Relaxed structures from a DFT study of these cases:
- a full inhibitor layer of hexanethiol (bound by HexSH → C6H13S* + ½ H2) on bare W(110)
- an inhibitor layer of hexanethiol (bound by HexSH → C6H13S* + ½ H2) on bare W(110)

They can include metastable forms and reference structures, such as a clean host or a free molecule. Learned potentials proposed many of the starting structures, and made any amorphous part.

A slab (C48H104S8W84), relaxed in r2SCAN+rVV10 with the first 42 atoms held:
244
Lattice="12.9382 0 0 -5.9863 11.47 0 0 0 30" pbc="T T F"
W 3.862 0.273 6
W 11.586 0.819 6
W 6.373 1.365 6
W 1.159 1.912 6
W 8.883 2.458 6
W 3.669 3.004 6
W -1.545 3.55 6
W 6.179 4.096 6
W 0.965 4.643 6
W 8.69 5.189 6
W 3.476 5.735 6
W -1.738 6.281 6
W 5.986 6.827 6
W 0.772 7.374 6
W 8.497 7.92 6
W 3.283 8.466 6
W -1.931 9.012 6
W 5.793 9.558 6
W 0.579 10.104 6
W -4.635 10.651 6
W 3.09 11.197 6
W 0 0 8.235
W 7.724 0.546 8.235
W 2.51 1.092 8.235
W 10.235 1.639 8.235
W 5.021 2.185 8.235
W -0.193 2.731 8.235
W 7.531 3.277 8.235
W 2.317 3.823 8.235
W 10.042 4.37 8.235
W 4.828 4.916 8.235
W -0.386 5.462 8.235
W 7.338 6.008 8.235
W 2.124 6.554 8.235
W -3.09 7.101 8.235
W 4.635 7.647 8.235
W -0.579 8.193 8.235
W 7.145 8.739 8.235
W 1.931 9.285 8.235
W -3.283 9.832 8.235
W 4.441 10.378 8.235
W -0.772 10.924 8.235
W 5.996 6.819 10.448
W 0.567 10.109 10.448
W 3.85 0.278 10.456
W 11.59 0.825 10.456
W 6.386 1.366 10.457
W 1.16 1.925 10.499
W 8.887 2.459 10.468
W 3.68 2.995 10.452
W -1.533 3.558 10.499
W 6.176 4.098 10.453
W 0.973 4.655 10.484
W 8.7 5.18 10.456
W 3.476 5.727 10.5
W -1.751 6.287 10.451
W 0.766 7.37 10.5
W 8.491 7.932 10.457
W 3.282 8.466 10.487
W -1.928 9.009 10.453
W 5.784 9.55 10.498
W -4.635 10.655 10.468
W 3.087 11.185 10.498
W 7.721 0.558 12.623
W 2.504 1.088 12.643
W 5.039 2.193 12.636
W -0.229 2.671 12.618
W 10.041 4.362 12.642
W 4.834 4.91 12.626
W 7.357 6.011 12.621
W 2.139 6.578 12.612
W -3.091 7.12 12.636
W -0.588 8.194 12.626
W 7.157 8.741 12.623
W 4.49 10.457 12.637
W -0.777 10.942 12.622
W 0.028 0.021 12.703
W 10.241 1.672 12.703
W 7.53 3.287 12.656
W -3.274 9.834 12.656
W 2.36 3.812 12.777
W -0.415 5.495 12.776
W 4.682 7.638 12.761
W 1.9 9.325 12.762
S 3.619 9.024 14.418
S 8.524 2.019 14.492
S 3.499 2.386 14.518
S 1.271 5.146 14.465
S -2.208 5.844 14.518
S 5.837 6.2 14.516
S 0.086 9.674 14.515
S -4.857 10.131 14.493
H 3.403 0.348 15.803
H 6.682 1.167 15.787
H 5.835 4.131 15.754
H 8.963 4.821 15.8
H 8.172 8.103 15.788
H -1.748 8.725 15.758
H 8.085 0.08 15.886
H 6.56 8.846 15.884
C 7.762 1.122 15.957
H 1.909 1.288 15.986
C 3.001 1.346 15.999
H 10.485 3.93 15.99
C 10.033 4.926 15.999
H 4.321 5.026 15.997
C 5.411 5.114 15.983
H -0.257 7.793 16.002
C -0.681 8.802 15.986
C 7.633 9.041 15.957
H 1.292 3.472 16.175
H -0.226 4.393 16.173
C 0.862 4.474 16.164
H 3.707 7.448 16.193
H 2.185 8.361 16.191
C 3.273 8.45 16.151
H 4.897 9.455 17.143
H 3.395 10.357 17.141
H 4.641 1.955 17.241
H 7.9 2.841 17.227
H 2.469 5.437 17.218
H 7.058 5.784 17.187
H 0.97 6.347 17.214
H -3.125 6.665 17.237
C 3.811 9.349 17.242
H -3.845 9.953 17.231
H -0.844 10.575 17.186
C 8.186 1.782 17.253
H 9.281 1.763 17.33
C 3.544 1.966 17.271
H 3.258 3.024 17.316
C 1.38 5.333 17.296
C -2.61 5.696 17.271
C 5.965 5.722 17.256
H -1.54 5.93 17.319
H 5.614 6.758 17.348
C -0.395 9.576 17.257
C -4.918 9.722 17.253
H 0.686 9.741 17.349
H -5.436 10.687 17.326
H 6.484 1.149 18.42
H 5.954 3.921 18.449
H 8.23 7.919 18.422
H 7.845 0.055 18.498
H 3.343 0.204 18.502
C 7.579 1.12 18.486
H 1.951 1.263 18.538
C 3.049 1.261 18.53
H 10.435 3.962 18.543
H 8.854 4.709 18.5
H 4.469 4.843 18.527
C 5.562 4.945 18.504
C 9.927 4.935 18.53
H -0.486 7.846 18.532
H 6.636 8.633 18.496
H -1.989 8.738 18.451
C -0.9 8.863 18.507
C 7.705 8.881 18.486
C 3.46 8.769 18.609
H 1.42 3.72 18.722
H -0.076 4.628 18.718
C 1.014 4.736 18.652
H 3.871 7.753 18.685
H 2.371 8.652 18.682
H 5.044 9.711 19.729
H 3.542 10.612 19.724
C 8.031 1.768 19.789
H 9.128 1.766 19.837
C 3.57 1.901 19.81
H 4.667 1.87 19.812
H 7.737 2.825 19.79
H 3.308 2.968 19.817
C 1.512 5.561 19.832
C 6.027 5.608 19.794
C -2.686 5.696 19.809
H 2.603 5.672 19.769
H 7.121 5.695 19.792
H -1.62 5.957 19.818
H 1.106 6.579 19.767
H 5.65 6.64 19.825
H -3.221 6.655 19.807
C -4.864 9.58 19.789
C -0.527 9.584 19.796
C 3.954 9.597 19.788
H 0.561 9.728 19.827
H -3.788 9.798 19.792
H -5.364 10.557 19.832
H -0.957 10.594 19.792
H 7.787 0.034 21.034
H 6.378 1.06 20.97
C 7.472 1.084 21.03
H 5.939 3.838 21.012
H 4.478 4.793 21.035
C 5.572 4.871 21.046
H -0.532 7.836 21.04
H 8.188 7.789 20.975
H 6.636 8.581 21.032
H -2.055 8.688 21.014
C -0.97 8.841 21.049
C 7.714 8.776 21.031
H 3.277 0.174 21.053
C 3.038 1.243 21.076
H 1.942 1.3 21.076
H 10.465 3.978 21.08
H 8.851 4.644 21.052
C 9.91 4.924 21.076
C 3.576 8.974 21.126
H 1.543 3.933 21.231
H 0.049 4.843 21.23
C 1.139 4.951 21.177
H 3.984 7.956 21.173
H 2.486 8.857 21.169
C 7.902 1.754 22.328
C 6.024 5.54 22.337
H 2.726 5.86 22.346
H 1.222 6.778 22.344
C -4.825 9.466 22.328
C -0.588 9.555 22.338
C 4.058 9.78 22.324
H 5.146 9.876 22.319
H 3.639 10.789 22.312
H 4.679 1.798 22.385
H 8.992 1.786 22.411
C 3.588 1.865 22.353
H 7.543 2.786 22.377
H 3.326 2.925 22.42
H 7.114 5.609 22.385
C -2.732 5.702 22.352
C 1.636 5.766 22.363
H -1.672 5.957 22.422
H -3.293 6.64 22.381
H 5.631 6.558 22.41
H -3.742 9.612 22.38
H 0.496 9.678 22.413
H -5.289 10.453 22.405
H -1.032 10.554 22.383
H 7.515 1.225 23.202
H 3.197 1.368 23.242
H 5.685 4.987 23.216
H 9.941 5.128 23.242
H 7.813 8.885 23.202
H -0.923 9.001 23.218
H 1.355 5.308 23.313
H 3.77 9.311 23.267
